Relaxed structures: amorphous SiO2/HfO2 with an oxide layer of 75% Th and 25% Zr

Each slab has the added oxide between SiO2 below and HfO2 above. Learned potentials melted, quenched and relaxed it. DFT then relaxed only its middle, for up to 12 steps.

A slab (Hf24O112Si24Th6Zr2), relaxed in r2SCAN:
168
Lattice="10.5 0 0 0 10.5 0 0 0 30" pbc="T T F"
O 9.397 2.346 5.412
O 0.727 4.237 5.445
O 8.346 4.826 5.419
Si 9.644 3.925 5.813
O 1.41 1.772 5.881
O 10.32 10.194 5.902
O 6.551 6.678 6.025
O 3.377 3.662 6.089
Si 10.37 1.303 6.198
Si 1.814 3.294 6.292
O 2.364 9.515 6.406
Si 7.235 5.285 6.535
O 4.699 8.564 6.631
O 6.019 4.172 6.68
Si 0.819 9.331 6.857
O 4.219 6.012 6.95
Si 5.361 7.169 7.017
Si 4.443 4.417 7.073
O 0.429 7.787 7.186
O 9.6 4.135 7.4
Si 3.451 9.07 7.535
O 9.992 1.498 7.779
O 1.483 3.366 7.89
O 7.773 5.666 8.045
O 2.749 7.837 8.372
O 0.869 9.965 8.357
Si 0.24 4.218 8.519
Si 1.226 7.245 8.534
O 5.928 7.349 8.545
O 4.053 10.207 8.538
O 4.112 3.984 8.597
O 0.948 5.666 8.63
Si 10.428 0.563 9.033
Si 7.215 6.654 9.238
O 9.046 10.394 9.568
O 8.075 7.946 9.735
O 6.38 10.05 9.714
Si 4.905 0.193 9.842
O 4.98 1.805 9.771
Si 4.184 3.192 9.982
O 10.482 3.598 9.964
O 0.767 7.79 9.984
Si 7.848 9.509 10.21
O 0.725 1.176 10.291
O 2.661 2.931 10.444
O 6.931 5.68 10.493
Si 1.116 2.671 10.711
O 4.92 4.066 11.098
O 4.209 10.374 11.318
Si 1.22 7.292 11.443
O 1.132 5.663 11.512
Si 6.06 5.034 11.708
O 7.825 9.691 11.811
O 2.698 7.674 11.907
O 0.853 3.095 12.266
O 0.054 7.854 12.432
O 5.355 6.222 12.518
Si 0.544 4.681 12.624
O 9.436 4.769 12.637
O 6.965 4.075 12.667
Si 3.821 0.356 12.848
O 8.784 2.136 13.085
O 2.633 1.379 13.161
Si 8.398 3.687 13.272
Zr 4.211 7.649 13.251
O 10.444 10.458 13.334
O 5.23 0.962 13.502
Si 10.356 8.875 13.645
Th 7.81 0.185 13.76
O 3.455 9.56 13.751
O 1.247 4.857 14.055
O 8.931 8.791 14.449
Th 0.843 1.737 14.47
O 5.745 8.551 14.465
O 4.583 3.215 14.84
O 0.932 8.479 14.801
O 8.712 3.855 14.904
O 7.288 6.011 14.922
O 3.337 6.962 14.872
Si 5.205 1.754 14.987
O 6.795 1.683 15.298
Zr 1.339 6.447 15.355
Si 8.553 5.344 15.634
O 9.859 6.293 15.596
O 9.164 0.728 15.897
Hf 6.325 7.406 15.958
O 4.412 0.879 16.114
Th 3.278 9.371 16.22
O 1.382 0.237 16.267
O 1.733 2.724 16.255
Th 3.82 4.239 16.635
Th 9.97 9.162 16.728
O 1.801 5.414 16.925
O 5.233 5.949 16.88
O 7.991 7.75 17
O 1.553 7.934 17.14
O 8.306 4.85 17.155
Th 7.999 2.356 17.279
O 4.918 8.345 17.349
O 5.806 2.899 17.564
Hf 1.419 1.728 17.999
O 10.163 2.691 18.166
O 3.219 2.841 18.389
O 0.025 0.014 18.516
O 3.189 0.17 18.5
O 6.633 0.443 18.544
Hf 4.864 1.536 18.717
O 10.262 5.371 18.743
Hf 8.422 6.401 18.662
Hf 1.401 6.546 18.75
O 3.36 5.618 18.816
O 6.619 5.372 18.876
Hf 5.158 6.783 18.918
O 9.9 7.905 18.901
O 7.053 7.812 19.384
O 8.156 3.002 19.683
O 1.749 8.265 19.873
O 1.41 2.972 19.983
Hf 10.078 3.809 19.966
O 4.738 8.419 20.071
Hf 6.622 9.616 20.08
O 4.978 3.035 20.164
Hf 10.397 9.462 20.189
Hf 3.128 4.118 20.256
Hf 3.158 9.618 20.272
Hf 6.66 4.162 20.408
O 4.931 0.402 20.57
O 8.488 5.421 20.618
O 1.55 5.5 20.61
O 8.501 10.156 20.611
O 1.445 0.221 20.691
O 4.955 5.563 20.706
O 3.209 2.094 22.226
O 6.709 2.095 22.227
O 10.203 2.097 22.228
O 3.208 7.345 22.238
O 6.71 7.347 22.239
O 10.201 7.349 22.24
O 3.211 4.82 22.429
O 6.712 4.82 22.431
O 10.211 4.822 22.433
O 3.21 10.067 22.423
O 6.711 10.067 22.426
O 10.21 10.069 22.426
Hf 1.46 0.683 22.709
Hf 4.962 0.682 22.709
Hf 8.46 0.685 22.712
Hf 1.461 5.935 22.723
Hf 4.963 5.934 22.723
Hf 8.46 5.938 22.726
Hf 3.211 3.345 23.812
Hf 6.712 3.344 23.814
Hf 10.211 3.346 23.815
Hf 3.211 8.6 23.818
Hf 6.711 8.6 23.821
Hf 10.209 8.602 23.822
O 1.46 2.052 24.18
O 4.96 2.051 24.181
O 8.459 2.052 24.186
O 1.464 4.492 24.246
O 4.961 4.491 24.245
O 8.462 4.493 24.247
O 1.458 7.306 24.193
O 4.96 7.305 24.195
O 8.458 7.306 24.201
O 1.462 9.747 24.24
O 4.959 9.747 24.241
O 8.461 9.749 24.243

A slab (Hf24O112Si24Th6Zr2), relaxed in r2SCAN:
168
Lattice="10.5 0 0 0 10.5 0 0 0 30" pbc="T T F"
O 9.19 0.723 5.512
O 6.332 1.3 5.491
O 3.861 0.31 5.654
O 1.359 10.039 5.737
O 3.289 8.157 5.918
O 3.444 5.372 6.07
Si 7.74 1.018 6.265
Si 4.929 1.329 6.345
Si 2.856 9.693 6.3
Si 10.483 0.13 6.383
O 4.402 2.863 6.425
Si 3.821 6.833 6.697
O 5.456 6.79 6.714
Si 3.469 4.04 7.02
O 7.414 4.981 6.984
O 7.447 10.14 7.047
O 1.947 3.514 7.07
O 8.003 7.577 7.08
O 9.841 3.925 7.218
O 0.426 1.409 7.253
O 7.867 2.301 7.252
O 9.927 9.384 7.256
Si 6.879 6.454 7.409
Si 0.567 2.962 7.644
Si 8.284 3.799 7.68
Si 8.409 9.022 7.685
O 5.157 0.792 7.878
O 3.045 9.826 7.931
O 3.082 6.84 8.175
O 3.98 4.497 8.525
O 5.314 8.679 8.698
Si 4.472 10.071 8.704
O 6.716 6.516 9.028
O 0.556 2.949 9.262
O 8.104 3.951 9.271
Si 3.257 5.721 9.318
O 8.279 9.181 9.277
Si 5.564 7.448 9.773
O 1.839 5.25 9.932
O 4.224 10.463 10.203
O 4.367 6.424 10.275
Si 0.875 4.019 10.461
O 0.205 8.945 10.709
Si 9.068 9.016 10.745
Si 8.467 3.784 10.815
O 9.923 4.51 11.018
O 8.588 2.18 11.083
O 5.788 8.271 11.148
O 6.552 0.348 11.257
O 2.118 0.273 11.498
Si 3.681 0.682 11.528
O 8.406 7.768 11.592
O 4.264 2.136 11.72
O 1.675 3.385 11.715
O 7.246 4.308 11.701
O 8.922 10.268 11.772
Si 7.905 1.001 11.934
Si 1.252 9.446 11.879
Si 5.84 9.615 12.044
O 2.182 8.139 12.214
O 4.436 10.2 12.7
O 2.344 5.603 12.944
Th 5.771 3.319 13.002
Si 7.651 7.736 13.054
Si 1.988 4.013 13.187
O 6.53 6.538 13.292
O 6.773 9.116 13.282
O 0.616 9.874 13.29
O 7.395 1.507 13.377
Si 2.487 7.124 13.434
O 3.276 3.338 13.883
O 4.016 7.488 13.951
O 0.721 3.782 14.16
O 8.706 7.598 14.254
Si 5.298 6.602 14.42
O 4.882 5.039 14.54
O 7.417 3.758 14.632
O 1.541 7.33 14.753
O 5.228 1.988 15.06
Th 10.278 9.174 15.145
Th 3.953 -0.001 15.554
O 9.495 0.889 15.634
Th 7.79 5.583 15.813
O 6.005 7.059 15.775
Zr 4.044 3.522 15.902
O 2.745 1.847 16.01
Th 7.408 1.874 16.024
Th 0.57 2.538 15.97
O 9.976 5.941 16.067
O 2.109 9.569 16.356
O 5.903 10.179 16.444
O 2.264 4.489 16.576
Zr 1.222 6.303 16.57
O 9.12 3.507 16.677
O 5.905 3.925 16.72
O 9.603 8.511 16.998
O 3.954 0.205 18.086
O 1.323 7.578 18.141
O 7.692 0.299 18.196
O 7.626 5.412 18.226
O 4.038 2.905 18.286
O 4.155 8.209 18.339
O 0.655 2.714 18.358
O 0.594 5.218 18.427
O 4.058 5.395 18.44
Hf 5.805 9.482 18.413
O 7.497 2.863 18.497
O 7.427 8.212 18.466
Hf 2.348 9.415 18.502
O 0.495 10.386 18.464
Hf 9.295 4.114 18.72
Hf 5.802 4.202 18.74
Hf 9.147 9.464 18.67
Hf 2.392 4.197 18.831
Hf 4.041 1.498 19.823
O 5.785 0.375 19.921
Hf 0.565 1.376 19.931
Hf 7.544 1.489 19.941
Hf 0.647 6.733 19.935
Hf 7.563 6.812 19.896
Hf 4.117 6.884 19.899
O 2.365 0.363 20.063
O 5.889 5.681 20.136
O 9.309 5.656 20.102
O 9.261 0.404 20.237
O 9.449 8.163 20.239
O 9.359 2.908 20.333
O 2.341 5.628 20.256
O 2.321 8.194 20.337
O 2.361 2.874 20.359
O 5.743 2.895 20.354
O 5.785 8.186 20.374
O 0.584 1.772 22.017
O 4.081 1.773 22.018
O 7.583 1.772 22.018
O 0.585 7.023 22.021
O 4.082 7.022 22.022
O 7.58 7.024 22.022
O 0.582 4.294 22.21
O 4.082 4.295 22.214
O 7.583 4.295 22.212
O 0.582 9.544 22.212
O 4.085 9.547 22.211
O 7.581 9.544 22.215
Hf 2.331 3.177 22.502
Hf 5.832 3.177 22.503
Hf 9.332 3.176 22.502
Hf 2.333 8.427 22.505
Hf 5.831 8.425 22.508
Hf 9.332 8.426 22.506
Hf 0.583 0.511 23.598
Hf 4.084 0.511 23.6
Hf 7.583 0.51 23.601
Hf 0.583 5.76 23.6
Hf 4.081 5.761 23.603
Hf 7.582 5.761 23.601
O 2.331 1.8 23.975
O 5.833 1.795 23.97
O 9.332 1.796 23.971
O 2.329 4.609 24.029
O 5.833 4.605 24.032
O 9.333 4.607 24.029
O 5.829 7.046 23.977
O 9.332 7.047 23.975
O 2.332 7.051 23.978
O 2.333 9.861 24.028
O 5.831 9.855 24.037
O 9.333 9.857 24.033

A slab (Hf24O112Si24Th6Zr2), relaxed in r2SCAN:
168
Lattice="10.5 0 0 0 10.5 0 0 0 30" pbc="T T F"
O 3.067 4.83 5.457
O 4.667 7.1 5.525
O 5.625 4.54 5.577
O 2.52 8.545 5.652
O 5.421 1.825 5.837
O 1.335 2.779 5.866
O 0.708 10.421 5.909
Si 4.436 5.567 5.971
O 0.04 7.7 5.987
O 4.965 9.688 5.969
O 9.241 5.176 6.097
O 7.597 3.036 6.336
Si 4.02 8.399 6.261
O 3.071 0.876 6.358
Si 5.995 3.208 6.441
Si 1.106 8.886 6.369
Si 1.522 1.25 6.472
Si 2.011 4.146 6.499
Si 4.64 0.647 6.603
Si 10.241 6.297 6.764
O 1.077 5.396 6.953
Si 8.636 4.002 7.066
O 4.352 5.691 7.591
O 9.753 3.099 7.807
O 2.792 3.655 7.852
O 3.855 8.33 7.891
O 1.115 1.322 8.017
O 5.402 3.393 7.966
O 1.316 8.785 7.996
O 5.012 0.699 8.187
O 7.817 4.798 8.223
O 9.558 6.74 8.184
Si 4.153 4.334 8.45
Si 10.461 2.067 8.825
Si 2.661 8.774 8.913
Si 8.626 5.834 9.152
O 9.415 0.927 9.324
O 2.885 10.251 9.487
Si 4.397 0.335 9.593
O 4.346 4.488 10.028
O 0.515 2.925 10.121
O 2.494 7.684 10.107
O 9.334 4.858 10.198
O 8.035 6.98 10.156
O 5.221 9.767 10.543
Si 9.222 0.385 10.845
O 4.377 1.482 10.752
O 0.059 7.785 10.861
Si 0.089 4.236 11.01
O 1.285 5.373 10.95
O 8.53 9.418 10.975
Si 1.449 6.97 11.151
Si 8.948 7.864 11.203
Si 5.164 4.362 11.428
O 0.154 0.331 11.55
O 8.29 1.493 11.561
O 6.289 3.133 11.569
Si 4.858 0.265 11.814
O 6.157 5.569 11.783
Si 7.012 1.931 12.402
O 9.946 4.088 12.477
O 3.979 4.197 12.528
O 1.924 7.409 12.649
O 6.111 0.636 12.714
O 8.84 7.282 12.714
O 3.631 10.356 12.697
Th 1.569 9.837 12.813
Th 7.883 4.987 13.076
O 7.342 2.584 13.823
Si 4.068 4.284 14.144
O 1.444 1.055 14.356
O 5.601 4.614 14.55
O 0.432 8.842 14.564
O 3.587 2.806 14.674
O 7.614 6.561 14.725
O 3.125 5.425 14.802
Zr 2.195 7.198 14.846
O 3.47 8.726 14.831
O 0.237 6.101 14.974
O 8.795 0.667 15.135
Zr 9.347 7.512 15.099
Si 2.483 1.847 15.334
O 8.371 4.133 15.498
Hf 7.391 1.919 15.8
O 5.963 0.458 15.943
Th 0.006 0.166 16.222
O 3.028 0.696 16.34
O 1.463 2.739 16.309
Hf 4.533 9.614 16.283
Th 6.547 5.547 16.386
Th 10.281 4.463 16.598
O 1.93 7.69 16.72
O 5.568 7.759 16.724
O 9.266 8.815 16.721
O 8.994 6.329 16.978
O 6.332 3.239 17.073
O 9.183 2.175 17.262
O 1.01 5.632 18.291
O 3.946 9.087 18.279
O 0.657 0.485 18.416
O 3.997 3.72 18.51
Hf 8.899 7.8 18.493
O 7.447 1.232 18.644
Th 2.212 2.314 18.633
O 7.087 6.351 18.577
O 7.256 8.952 18.555
O 4.209 1.163 18.688
O 3.957 6.427 18.659
Hf 2.202 7.545 18.658
Hf 5.537 7.796 18.845
Si 8.909 2.281 18.947
Hf 5.726 2.543 18.913
O 0.305 8.25 18.93
O 10.372 3.331 19.064
O 7.905 3.554 19.311
Hf 0.548 5.024 20.131
Hf 3.873 5.027 20.11
Hf 0.457 9.989 20.142
Hf 3.923 10.304 20.143
Hf 7.358 10.318 20.106
Hf 7.279 5.204 20.218
O 2.292 9.042 20.189
O 9.227 1.317 20.339
O 9.052 9.181 20.296
O 2.186 3.844 20.361
O 5.638 3.969 20.366
O 9.19 6.126 20.371
O 5.585 9.175 20.381
O 2.167 1.061 20.581
O 5.745 1.222 20.646
O 2.115 6.386 20.562
O 5.636 6.494 20.627
O 0.423 0.035 22.245
O 3.922 0.033 22.246
O 7.423 0.034 22.244
O 0.424 5.285 22.247
O 3.921 5.283 22.248
O 7.421 5.284 22.246
O 0.424 2.562 22.44
O 3.924 2.561 22.441
O 7.423 2.56 22.439
O 0.424 7.811 22.44
O 3.923 7.809 22.443
O 7.424 7.81 22.439
Hf 2.173 1.448 22.73
Hf 5.673 1.447 22.729
Hf 9.174 1.448 22.728
Hf 2.172 6.697 22.732
Hf 5.673 6.697 22.731
Hf 9.174 6.697 22.731
Hf 0.424 4.033 23.829
Hf 3.924 4.032 23.831
Hf 7.423 4.032 23.83
Hf 0.424 9.284 23.83
Hf 3.924 9.283 23.831
Hf 7.424 9.283 23.827
O 2.171 0.078 24.204
O 5.674 0.078 24.203
O 9.172 0.077 24.201
O 2.171 5.327 24.206
O 5.673 5.328 24.206
O 9.173 5.326 24.203
O 2.174 2.885 24.254
O 5.673 2.887 24.254
O 9.173 2.885 24.253
O 2.173 8.136 24.256
O 5.675 8.138 24.253
O 9.174 8.136 24.255

A slab (Hf24O112Si24Th6Zr2), relaxed in r2SCAN:
168
Lattice="10.5 0 0 0 10.5 0 0 0 29" pbc="T T F"
O 4.816 9.271 5.054
O 5.303 1.534 5.18
O 2.946 6.941 5.277
O 7.318 10.379 5.265
O 1.127 8.597 5.368
O 5.71 4.229 5.481
Si 5.718 0.02 5.628
O 1.994 0.681 5.698
O 0.053 6.23 5.844
O 5.503 6.865 5.762
Si 4.252 7.87 5.77
O 3.381 3.003 6.028
O 7.854 5.862 5.98
Si 1.434 7.113 5.963
O 9.991 10.393 5.971
O 0.699 2.908 6.138
Si 5.011 2.874 6.062
Si 1.025 9.971 6.197
Si 8.499 0.38 6.277
O 8.59 2.023 6.255
Si 6.28 5.552 6.269
Si 2.096 2.129 6.454
Si 9.253 5.872 6.812
Si 9.8 2.844 6.985
O 3.852 8.416 7.237
O 5.594 0.103 7.251
O 9.397 4.352 7.351
O 5.571 2.79 7.607
O 1.685 7.072 7.583
O 1.512 9.627 7.727
O 8.112 10.235 7.721
O 6.005 5.307 7.87
O 2.183 1.842 8.058
O 9.069 6.907 8.076
Si 2.499 8.381 8.118
O 10.091 1.973 8.321
Si 6.66 10.375 8.433
Si 5.738 3.947 8.746
Si 0.978 2.157 9.145
O 6.248 9.007 9.235
O 6.63 0.993 9.591
O 7.036 3.544 9.642
O 2.924 8.51 9.628
O 4.486 3.94 9.74
Si 9.344 7.117 9.664
O 0.963 3.692 9.754
O 0.306 7.541 10.306
O 8.405 8.274 10.255
O 0.829 1.183 10.445
O 8.979 5.699 10.378
Si 7.24 2.19 10.523
O 3.606 6.147 10.533
Si 6.732 8.279 10.63
O 8.78 1.89 10.856
O 6.608 6.645 10.917
Si 3.562 7.71 10.864
Si 3.959 4.664 11.094
O 4.898 8.465 11.309
Si 1.122 4.061 11.352
Si 7.84 5.746 11.529
Si 10.192 1.588 11.585
O 2.688 3.806 11.612
Si 0.887 7.184 11.787
O 6.308 2.043 11.853
O 0.842 5.572 11.881
O 2.378 7.863 11.981
O 7.037 9.26 11.955
O 0.239 3.003 12.213
O 7.596 4.343 12.213
O 4.896 4.694 12.363
Th 5.216 0.106 12.532
O 10.009 0.433 12.681
O 8.452 6.651 12.812
O 0.33 7.95 13.134
Th 8.823 9.209 13.419
Th 6.119 3.638 13.768
O 4.553 1.849 13.895
O 3.572 9.787 13.856
O 6.951 0.187 14.043
O 6.311 6.212 14.145
O 3.247 6.731 14.183
Si 7.936 6.229 14.343
Hf 2.13 8.328 14.419
O 8.245 4.793 15.001
O 8.508 7.522 15.112
O 1.386 10.309 15.258
Zr 4.752 6.573 15.389
Th 3.349 0.937 15.565
O 8.928 2.037 15.671
O 4.802 4.579 15.738
O 8.922 9.995 15.69
Hf 7.184 0.764 15.904
O 1.047 7.78 16.046
O 6.417 2.663 16.117
O 3.569 8.281 16.227
O 5.269 0.105 16.287
Zr 10.443 0.833 16.312
O 6.134 7.84 16.319
O 1.558 2.217 16.55
Th 8.656 3.841 17.123
Th 8.58 8.201 17.378
Hf 5.298 3.712 17.552
O 9.148 6.083 17.551
Hf 1.968 8.48 17.636
Hf 5.18 8.96 17.624
O 7.204 10.205 17.733
O 6.733 5.063 17.799
O 0.21 9.756 17.837
O 3.139 10.238 17.766
O 3.432 4.835 17.912
O 0.231 4.31 17.973
O 9.72 1.685 18.134
O 3.9 2.286 18.202
Hf 1.949 3.411 18.192
O 6.795 2.492 18.667
O 3.837 7.798 18.699
O 6.573 7.852 18.783
O 1.437 7.041 18.926
Hf 10.324 5.866 19.369
Hf 0.069 0.511 19.495
Hf 3.324 0.753 19.463
Hf 7.034 0.754 19.452
O 1.631 1.941 19.527
Hf 3.357 6.058 19.509
Hf 7.131 6.107 19.526
O 8.947 7.332 19.628
O 5.223 10.364 19.746
O 5.208 5.135 19.949
O 1.779 4.733 19.997
O 8.673 4.7 19.956
O 1.792 9.931 19.993
O 8.742 10.289 20.003
O 3.483 0.762 21.612
O 6.979 0.759 21.614
O 10.483 0.758 21.618
O 3.485 6.012 21.62
O 6.981 6.009 21.623
O 10.48 6.008 21.623
O 3.478 3.486 21.815
O 6.979 3.484 21.814
O 10.484 3.481 21.814
O 3.479 8.737 21.818
O 6.981 8.731 21.813
O 10.48 8.732 21.809
Hf 1.73 4.597 22.107
Hf 5.229 4.599 22.108
Hf 8.732 4.598 22.105
Hf 1.729 9.848 22.099
Hf 5.232 9.846 22.1
Hf 8.73 9.847 22.099
Hf 3.48 2.009 23.2
Hf 6.979 2.011 23.198
Hf 10.481 2.012 23.201
Hf 3.48 7.262 23.204
Hf 6.981 7.26 23.205
Hf 10.481 7.264 23.202
O 1.738 0.716 23.573
O 5.232 0.716 23.572
O 8.723 0.719 23.57
O 1.728 3.156 23.633
O 5.226 3.156 23.628
O 8.732 3.158 23.625
O 1.737 5.969 23.576
O 5.231 5.966 23.582
O 8.732 5.968 23.578
O 1.726 8.409 23.627
O 5.232 8.406 23.626
O 8.731 8.41 23.626

A slab (Hf24O112Si24Th6Zr2), relaxed in r2SCAN:
168
Lattice="10.5 0 0 0 10.5 0 0 0 30" pbc="T T F"
O 3.835 1.949 5.424
O 5.42 7.312 5.423
O 4.566 9.791 5.506
O 7.179 9.641 5.584
O 4.214 4.76 5.671
O 2.009 0.063 5.858
O 0.617 8.298 5.915
O 9.753 10.49 5.916
O 2.869 7.014 5.962
Si 5.799 8.831 5.989
Si 3.579 0.453 6.067
O 0.619 5.64 6.05
Si 4.319 6.324 6.166
O 7.817 1.751 6.274
Si 3.627 3.347 6.27
Si 8.202 0.136 6.396
O 2.006 3.444 6.448
Si 0.658 9.84 6.412
Si 1.352 7.005 6.51
O 9.778 3.491 6.558
Si 0.667 4.243 6.88
Si 8.435 2.931 7.258
O 3.978 0.544 7.645
O 5.976 8.555 7.582
O 4.425 3.103 7.666
O 7.401 4.099 7.781
O 4.625 6.351 7.769
O 0.725 9.852 8.021
O 8.092 10.269 7.991
O 1.272 7.04 8.144
Si 4.677 1.736 8.504
O 0.771 4.534 8.479
O 8.822 2.155 8.625
Si 5.634 7.336 8.595
O 6.238 1.427 8.828
Si 7.788 0.97 9.039
O 9.329 5.934 9.047
O 6.863 6.361 9.045
Si 7.876 5.124 9.068
Si 0.46 5.968 9.11
O 2.55 8.698 9.491
Si 1.148 9.528 9.523
O 3.889 1.751 9.918
O 4.996 7.932 9.953
O 10.452 8.685 10.242
O 1.592 0.402 10.292
O 7.639 4.46 10.509
O 8.11 0.686 10.583
O 1.19 5.951 10.554
Si 3.661 8.513 10.627
Si 3.02 0.843 10.936
O 3.754 4.901 11.105
O 3.844 9.955 11.357
Si 2.508 5.882 11.468
O 3.032 7.45 11.714
Si 9.62 8.74 11.679
O 8.028 8.583 11.792
Si 8.973 0.998 11.929
O 9.625 2.495 11.96
O 10.025 10.269 12.144
O 2.852 1.689 12.29
Th 6.483 5.17 12.28
O 5.492 3.049 12.621
O 10.249 7.515 12.574
Zr 3.586 3.537 12.828
O 5.446 7.266 12.759
O 2.313 5.446 13.028
O 10.047 4.93 13.209
O 8.038 0.855 13.251
Si 9.448 3.407 13.34
O 7.822 3.654 13.529
Si 9.632 6.446 13.638
Th 6.715 8.894 13.704
O 7.982 6.452 13.754
O 5.484 0.399 13.872
Zr 3.746 6.87 13.943
O 4.815 5.053 14.001
Hf 6.607 2.046 14.27
O 1.106 0.399 14.446
O 10.001 2.555 14.546
Th 3.213 0.377 14.637
O 3.319 2.852 14.685
O 3.399 8.613 14.758
O 8.742 9.164 14.778
O 10.157 6.935 15.116
Hf 9.814 0.598 15.182
O 5.91 7.591 15.503
O 5.998 3.369 15.716
O 3.147 6.032 15.73
O 7.777 1.274 15.797
Si 9.63 8.306 15.881
Hf 4.175 4.238 15.979
Th 7.201 5.864 16.355
O 0.051 9.467 16.424
O 4.541 0.332 16.462
O 10.115 1.565 17.026
O 8.406 4.204 17.006
O 8.641 7.695 17.035
O 5.179 5.547 17.241
Th 3.834 7.442 17.428
Hf 8.017 2.402 17.482
O 3.463 3.174 17.535
O 2.262 0.699 17.877
Si 0.783 1.318 18.113
Hf 4.321 1.375 18.06
O 6.173 2.258 18.432
O 2.085 8.28 18.533
O 2.569 5.753 18.58
O 7.228 6.38 18.788
O 7.323 9.669 18.946
O 1.002 2.682 19.027
Hf 8.367 7.941 19.065
O 0.229 0.163 19.194
O 8.684 2.401 19.365
Hf 2.859 3.914 19.455
O 4.92 7.737 19.549
O 4.224 10.273 19.451
O 10.081 7.237 19.675
Hf 2.207 9.913 19.79
O 4.051 2.326 19.999
Hf 1.411 6.711 19.998
O 4.671 4.723 20.116
Hf 5.944 2.904 20.439
Hf 5.959 6.214 20.413
Hf 5.988 9.681 20.355
Th 10.101 1.768 20.763
O 1.77 4.804 20.884
O 7.166 8.018 20.938
O 1.785 0.991 21.028
O 6.76 1.056 20.974
O 7.087 4.524 20.975
O 2.086 8.275 21.009
O 0.569 2.847 22.616
O 5.815 2.863 22.614
O 0.573 6.35 22.617
O 5.818 6.353 22.614
O 0.566 9.856 22.61
O 5.817 9.85 22.607
O 3.094 2.857 22.814
O 8.343 2.856 22.809
O 3.096 6.354 22.81
O 8.348 6.351 22.804
O 3.094 9.855 22.802
O 8.34 9.852 22.813
Hf 1.978 1.104 23.096
Hf 7.231 1.105 23.096
Hf 1.981 4.605 23.102
Hf 7.227 4.605 23.099
Hf 1.981 8.105 23.094
Hf 7.23 8.1 23.095
Hf 4.564 2.856 24.2
Hf 9.815 2.852 24.198
Hf 4.566 6.355 24.2
Hf 9.814 6.351 24.197
Hf 4.564 9.854 24.19
Hf 9.817 9.851 24.195
O 0.608 1.1 24.57
O 3.417 1.103 24.621
O 5.857 1.106 24.562
O 8.668 1.105 24.623
O 0.607 4.6 24.571
O 3.417 4.608 24.631
O 5.858 4.608 24.574
O 8.666 4.605 24.625
O 0.608 8.107 24.564
O 3.417 8.108 24.621
O 5.858 8.105 24.567
O 8.668 8.098 24.623
